Relaxed surfaces of Ge2InGaTe (C2221)

Miller indices refer to the conventional cell with roughly a = 6.0 Å, b = 30.5 Å, c = 6.0 Å. A slab's termination, or an adsorbate's site, needn't be the most stable one. Unless it was free, the lattice is the bulk crystal's, which may come from another functional.

A (150) slab (12 Ga, 24 Ge, 12 In and 12 Te atoms), relaxed in r2SCAN+rVV10:
60
Lattice="6.067 0 0 0 21.3675 0 0 0 25.5506" pbc="T T F"
Ge 0.136 14.066 6.715
Ge 6.058 4.868 7.146
Te 0.082 9.684 7.19
Te 5.979 18.391 7.248
Ge 0.354 1.183 7.437
Ga 5.071 15.949 7.742
In 4.972 7.165 7.814
In 4.688 12.167 7.796
Ga 4.891 20.78 8.133
Ge 4.838 2.987 8.158
In 1.342 13.79 9.115
Ga 1.365 5.012 9.219
Te 2.681 7.434 9.523
Te 3.072 16.106 9.547
Ge 2.847 3.088 9.562
Ga 1.312 9.817 9.578
Ge 2.857 11.707 9.601
Ge 1.465 1.009 9.743
In 1.439 18.503 9.67
Ge 3.096 20.487 9.726
Ge 5.901 9.765 11.52
Ga 4.38 11.671 11.516
In 4.507 2.959 11.611
Te 5.843 13.983 11.624
Te 0.035 5.34 11.662
Ge 6.05 0.882 11.767
Ge 5.984 18.249 11.77
Ge 4.5 20.283 11.799
In 4.37 7.676 11.918
Ga 4.499 16.324 11.882
In 1.336 9.455 13.633
Ga 1.465 0.807 13.668
Ge 3.016 16.249 13.783
Ge 1.466 18.215 13.751
Ge 2.95 20.249 13.781
Te 2.81 3.147 13.927
Te 3.069 11.791 13.888
In 1.473 14.171 13.94
Ga 1.347 5.46 14.035
Ge 2.868 7.366 14.03
Ge 4.498 16.121 15.808
Ge 0.063 18.011 15.825
Ge 5.89 5.423 15.95
In 4.473 19.995 15.881
Te 0.038 1.024 16.003
Ga 4.346 7.313 15.972
Te 5.715 9.697 16.028
Ge 5.881 14.043 15.988
Ga 4.398 12.119 16.332
In 4.375 3.341 16.435
Ge 1.805 14.144 17.392
Ga 1.858 17.718 17.418
In 1.938 9.966 17.736
Ga 2.038 1.181 17.809
In 1.655 4.964 17.754
Ge 3.387 15.947 18.114
Te 2.946 20.107 18.303
Te 3.116 7.446 18.361
Ge 3.024 12.263 18.405
Ge 3.17 3.064 18.835

A (150) slab (12 Ga, 24 Ge, 12 In and 12 Te atoms), relaxed in r2SCAN+rVV10:
60
Lattice="6.067 0 0 0 21.3675 0 0 0 25.5526" pbc="T T F"
Ge 3.304 2.965 6.896
Ge 2.784 15.723 6.981
Te 2.829 20.22 7.153
Te 3.189 7.704 7.329
Ge 3.525 12.111 7.386
In 2.056 5.123 7.691
Ga 1.734 1.308 7.841
Ga 1.847 17.836 7.812
In 1.817 10.222 8.056
Ge 1.821 13.77 8.154
Ga 4.439 3.09 9.124
In 4.369 15.638 9.143
Ge 5.95 1.202 9.377
Te 5.859 5.424 9.446
Te 5.958 18.075 9.609
In 4.375 20.495 9.567
Ga 4.472 7.794 9.671
Ge 5.972 13.648 9.733
Ge 6.006 9.681 9.787
Ge 4.457 11.65 9.758
In 1.377 0.897 11.505
Te 3.078 3.242 11.567
Ge 3.064 7.672 11.674
Ge 2.885 11.682 11.71
Ga 1.425 13.638 11.67
Te 2.808 15.958 11.678
Ge 2.907 20.171 11.706
In 1.458 5.628 11.83
Ge 1.456 9.613 11.802
Ga 1.383 18.28 11.939
Ga 4.417 20.172 13.614
In 4.491 11.456 13.723
Ge 5.918 5.403 13.842
Ge 4.489 7.472 13.751
Ge 5.941 18.282 13.847
Te 5.841 1.127 13.874
Ga 4.459 3.447 13.883
Ge 0.03 9.413 13.878
Te 0.044 13.843 13.986
In 4.41 16.188 14.047
Ge 2.938 3.437 15.82
Ge 1.424 5.435 15.794
Ge 2.973 7.404 15.766
Ga 1.438 9.291 15.881
Te 2.924 20.377 15.943
In 1.342 17.957 15.985
Te 2.825 11.661 16.106
Ge 2.916 15.883 16.175
In 1.336 1.447 16.41
Ga 1.406 13.995 16.429
Ge 4.854 3.315 17.398
In 4.851 6.863 17.496
Ga 4.768 15.777 17.712
Ga 4.881 20.617 17.741
In 5.09 11.962 17.861
Ge 0.491 4.974 18.167
Te 0.156 9.38 18.224
Te 5.862 18.233 18.4
Ge 5.817 1.362 18.572
Ge 0.27 14.12 18.656

A (051) slab (20 Ga, 40 Ge, 20 In and 20 Te atoms), relaxed in r2SCAN+rVV10:
100
Lattice="6.0501 0 0 0 42.7947 0 0 0 23.4285" pbc="T T F"
Ge 1.915 27.9 6.822
Ge 1.473 6.329 6.865
Te 1.46 23.15 7.05
Te 1.419 10.433 7.118
Ge 1.518 15.331 7.076
Ge 1.264 36.663 7.096
Ge 1.834 19.007 7.325
Te 1.471 32.243 7.355
Te 1.592 2.017 7.457
Ge 2.032 40.319 7.463
In 0.557 25.792 7.554
In 0.412 13.031 7.733
In 0.131 29.623 7.773
Ga 0.459 4.379 7.897
Ga 0.159 8.137 7.905
Ga 0.326 34.564 7.933
Ga 0.333 20.816 7.971
Ge 0.251 17.205 8.068
In 0.311 42.203 8.113
Ge 0.32 38.654 8.189
In 2.838 6.461 9.18
Ga 2.805 15.237 9.214
Ga 2.819 27.914 9.164
In 2.858 36.724 9.243
Ge 4.295 17.181 9.448
Te 4.427 25.674 9.443
In 2.93 23.171 9.516
Ge 4.218 29.897 9.451
Te 4.425 4.06 9.59
Ge 4.495 8.439 9.579
Te 4.249 12.91 9.569
Ge 2.969 19.289 9.607
Ge 4.595 21.175 9.558
Te 4.29 34.186 9.551
In 2.769 10.401 9.68
Ga 2.814 31.885 9.661
Ga 2.937 1.77 9.76
Ge 4.487 38.7 9.775
Ge 4.436 42.652 9.81
Ge 2.931 40.663 9.857
In 6.036 17.315 11.433
In 5.897 30.027 11.46
Ga 5.822 8.605 11.612
Te 1.442 14.854 11.619
Ge 5.994 21.328 11.634
Ge 1.37 23.393 11.595
Te 1.438 27.592 11.558
Ge 1.127 10.646 11.714
Ge 1.551 19.383 11.666
Ga 5.965 25.364 11.691
Ge 1.5 32.043 11.714
Ga 5.965 38.723 11.738
Ge 1.551 1.908 11.762
Te 1.442 6.438 11.81
Ga 5.822 12.687 11.816
Ge 1.37 40.693 11.833
Ge 5.994 42.759 11.794
Te 1.438 36.494 11.87
In 6.036 3.976 11.995
In 5.897 34.06 11.968
Ge 4.436 21.434 13.619
Ge 2.931 23.423 13.571
In 2.769 10.891 13.749
Ga 2.937 19.522 13.669
Ge 4.487 25.387 13.653
Ge 2.969 2.003 13.821
Ge 4.495 12.853 13.849
Te 4.425 17.232 13.838
Ga 2.814 32.202 13.768
Ge 4.595 0.117 13.87
Te 4.249 8.382 13.859
Te 4.29 29.901 13.878
In 2.93 40.916 13.912
Ge 4.295 4.111 13.981
Ge 4.218 34.189 13.977
Te 4.427 38.413 13.986
Ga 2.805 6.055 14.215
In 2.838 14.831 14.248
In 2.858 27.363 14.186
Ga 2.819 36.172 14.264
Ge 0.32 25.433 15.239
In 0.311 21.883 15.316
Ge 0.251 4.087 15.36
Ga 0.333 0.476 15.457
Ga 0.159 13.154 15.523
Ga 0.459 16.913 15.531
Ga 0.326 29.522 15.496
In 0.412 8.261 15.696
In 0.131 34.464 15.655
In 0.557 38.294 15.875
Te 1.592 19.275 15.971
Ge 2.032 23.767 15.966
Ge 1.834 2.285 16.103
Te 1.471 31.844 16.073
Te 1.419 10.858 16.31
Ge 1.264 27.423 16.333
Ge 1.518 5.96 16.353
Te 1.46 40.936 16.379
Ge 1.473 14.963 16.563
Ge 1.915 36.187 16.607

A (041) slab (12 Ga, 24 Ge, 12 In and 12 Te atoms), relaxed in r2SCAN+rVV10 with the first 22 atoms held:
60
Lattice="6.0501 0 0 -3.0251 19.3656 0 0 0 28.1143" pbc="T T F"
Ge 1.596 6.905 11.488
In 0 8.894 11.898
Ga 0 13.577 12.026
Te 1.534 11.331 12.058
Ge 1.339 15.564 12.374
Te 4.559 0.432 12.691
Ga 0 17.551 12.723
In 3.025 2.869 12.85
Ge 4.621 4.857 13.261
Ge 3.025 6.811 13.573
Ge 4.455 8.868 13.929
Te -1.534 13.063 14.213
Ga 3.025 10.794 14.263
In 3.025 15.534 14.345
Ge -1.339 17.465 14.739
In 0 0.031 15.132
Ga 0 4.77 15.214
Te 1.491 2.501 15.265
Ge 1.43 6.696 15.548
Ge 0 8.753 15.904
Ge 1.596 10.707 16.216
In 0 12.696 16.627
Ge 1.661 11.8 7.121
Te 1.696 7.377 7.22
Te 1.565 15.88 7.784
Ga 0.614 9.728 7.872
In 0.797 4.586 7.982
Ge 4.534 1.461 8.116
Ga 0.299 13.482 8.313
In 0.509 18.416 8.571
Ge 2.918 3.18 9.071
Ge 4.537 5.061 9.277
Ga 3.068 7.01 9.482
Te 4.541 9.29 9.485
In 2.963 11.725 9.478
Ge -1.397 13.638 10.028
Ga 5.808 1.052 10.293
In 2.958 15.611 10.309
Te -1.624 18.12 10.498
Ge 1.292 2.867 10.953
Ge 0.004 4.984 11.268
Te 1.528 15.149 16.67
Ga -0.065 17.299 16.825
Ge 1.353 19.285 17.175
Te 4.533 4.227 17.459
Ga 2.991 1.928 17.596
In 2.97 6.697 17.665
Ge 4.642 8.66 17.994
Ge 2.969 10.516 18.257
Ge -1.875 12.655 18.578
In 0.323 0.14 18.888
Ga 2.81 14.69 18.991
Te -1.264 16.614 19.168
In 0.634 3.919 19.352
Ga 0.347 8.905 19.648
Ge 0.201 12.599 19.793
Ge 2.088 1.81 19.939
Te 1.553 6.48 20.158
Ge 1.754 10.706 20.529
Ge 0.798 14.877 20.544

A (110) slab (8 Ga, 16 Ge, 8 In and 8 Te atoms), relaxed in r2SCAN+rVV10:
40
Lattice="6.067 0 0 0 15.393 0 0 0 25.6814" pbc="T T F"
Ge 5.402 9.967 7.341
Te 3.4 11.879 7.674
Ge 0.185 15.26 7.742
Ga 4.794 1.617 8.222
In 2.374 6.631 8.225
Te 3.02 3.395 8.841
Ge 4.55 8.231 8.926
Ga 1.317 10.549 8.906
In 4.447 13.954 9.403
Ge 0.014 6.414 9.67
In 1.338 1.041 9.94
Ge 2.703 9.095 10.357
Ga 4.553 4.749 10.706
Te 0.175 12.168 10.819
Ge 2.998 14.969 11.376
Ge 1.383 7.371 11.543
Te 5.924 2.688 11.821
In 4.557 10.123 11.932
Ge 3.036 5.74 12.398
Ga 1.485 13.57 12.709
Ga 4.519 0.634 12.972
Ge 0.003 8.464 13.283
In 1.524 4.081 13.75
Te 2.89 11.516 13.861
Ge 4.417 6.833 14.139
Ge 6.031 14.628 14.306
Te 3.208 2.036 14.863
Ga 1.52 9.455 14.975
Ge 5.736 5.109 15.325
In 4.371 13.163 15.742
Ge 3.048 7.79 16.012
In 1.413 0.25 16.278
Ga 4.351 3.655 16.776
Ge 1.517 5.973 16.755
Te 6.053 10.809 16.84
In 5.408 7.573 17.456
Ga 1.76 12.587 17.46
Ge 3.219 14.337 17.94
Te 0.367 2.325 18.008
Ge 2.368 4.237 18.341

A (061) slab (12 Ga, 24 Ge, 12 In and 12 Te atoms), relaxed in r2SCAN+rVV10 with the first 24 atoms held:
60
Lattice="6.0501 0 0 -3.0251 23.6447 0 0 0 25.6319" pbc="T T F"
Ge 3.025 10.638 10.632
In 3.025 6.63 10.712
Ge 4.621 8.661 10.717
Te 4.559 4.211 11.043
Ga 3.025 2.017 11.523
Ge 4.364 0 11.579
Ga 0 21.628 11.635
Te 1.534 19.434 12.116
Ge 1.596 14.983 12.442
In 0 17.014 12.447
Ge 0 13.007 12.527
Ga 0 8.966 12.647
Ge 1.43 10.92 12.59
Te 1.491 6.753 13.151
In 0 0.364 13.516
Ge 1.686 2.335 13.516
In 0 4.306 13.515
Te -1.534 21.562 13.88
Ge -1.596 17.395 14.441
Ga 3.025 19.348 14.384
Ge 3.025 15.308 14.504
In 3.025 11.301 14.584
Ge -1.43 13.332 14.589
Te 4.559 8.881 14.915
Te 1.542 23.093 7.132
Ge 1.577 18.954 7.201
Ga 0.388 20.956 8.028
Te 1.689 14.68 8.141
Ge 2.052 10.229 8.297
Ge 1.58 6.443 8.441
Ga 0.581 17.101 8.37
In 0.385 12.174 8.921
Te 1.716 2.054 9.153
Ge 0.504 8.5 9.211
Ga 0.623 4.416 9.392
In 2.996 19.333 9.437
In 2.968 23.365 9.512
Ge -1.384 21.334 9.665
Te -1.551 16.891 10.047
Ga 3.007 14.648 10.458
Ge -1.578 12.703 10.57
Ge 4.353 4.701 15.488
Ga 2.936 6.694 15.53
Ga 2.945 2.707 15.568
Te 4.426 0.436 15.96
Ga 0.276 13.48 16.285
Ge 1.486 19.593 16.285
Ge -0.011 17.571 16.361
Ge 1.49 15.561 16.518
In -0.152 21.649 16.459
In 0.594 8.831 16.89
In 0.271 5.111 17.129
Te 1.676 11.467 17.2
Ga 0.405 0.221 17.638
Ge 3.378 19.79 17.842
Te 1.589 2.585 17.902
Ge 2.061 6.93 17.879
In 3.325 16.59 18.066
Ge -0.856 18.241 18.736
Ge -1.641 21.872 18.688

A (170) slab (12 Ga, 24 Ge, 12 In and 12 Te atoms), relaxed in r2SCAN+rVV10:
60
Lattice="6.067 0 0 0 26.0037 0 0 0 25.1171" pbc="T T F"
Te 5.756 14.034 7.141
Ge 3.325 7.183 7.677
Ge 0.323 18.222 7.938
Ge 6.046 21.82 8.098
Ga 4.962 16.252 8.207
Ga 1.575 5.862 8.548
Te 3.284 11.631 8.602
In 1.96 9.159 8.797
Ge 4.798 19.848 8.891
Te 0.145 0.558 8.979
In 4.947 23.953 9.125
In 1.469 13.808 9.273
Ge 3.113 15.798 9.725
Ge 5.822 4.951 9.785
In 4.604 2.653 9.988
Ga 4.307 6.873 9.992
Ge 1.456 17.621 10.139
Ga 1.311 21.682 10.204
Ge 2.797 19.73 10.258
Te 5.782 9.102 10.561
Te 2.678 24.03 10.909
Ga 4.443 11.522 11.036
Ga 1.303 0.337 11.417
Ge 0.001 13.314 11.391
Ge 4.511 15.263 11.739
Ge 2.806 2.215 11.817
In 1.327 4.38 11.832
Ge 0.011 17.169 12.148
In 4.479 19.211 12.212
Te 3.042 6.611 12.404
Te 0.008 21.579 12.713
In 1.446 8.979 12.905
Ge 3.045 11.021 12.969
In 4.361 23.81 13.285
Ge 5.84 25.975 13.3
Ge 1.478 12.927 13.378
Ga 4.337 1.849 13.7
Ge 3.034 14.877 13.726
Ga 1.41 16.668 14.081
Te 5.711 4.161 14.208
Te 2.748 19.088 14.556
Ga 4.345 6.508 14.913
Ge 5.83 8.46 14.859
Ge 4.489 10.57 14.979
Ga 1.273 21.318 15.125
In 1.571 25.538 15.129
Ge 2.788 23.24 15.332
Ge 0.079 12.393 15.392
In 4.502 14.382 15.844
In 1.913 4.237 15.992
Te 3.178 1.629 16.138
Ge 1.765 8.342 16.226
In 4.994 19.031 16.32
Te 0.25 16.559 16.515
Ga 4.608 22.328 16.569
Ga 1.929 11.938 16.91
Ge 3.012 6.371 17.019
Ge 3.357 9.968 17.179
Ge 0.291 21.007 17.44
Te 2.723 14.156 17.976
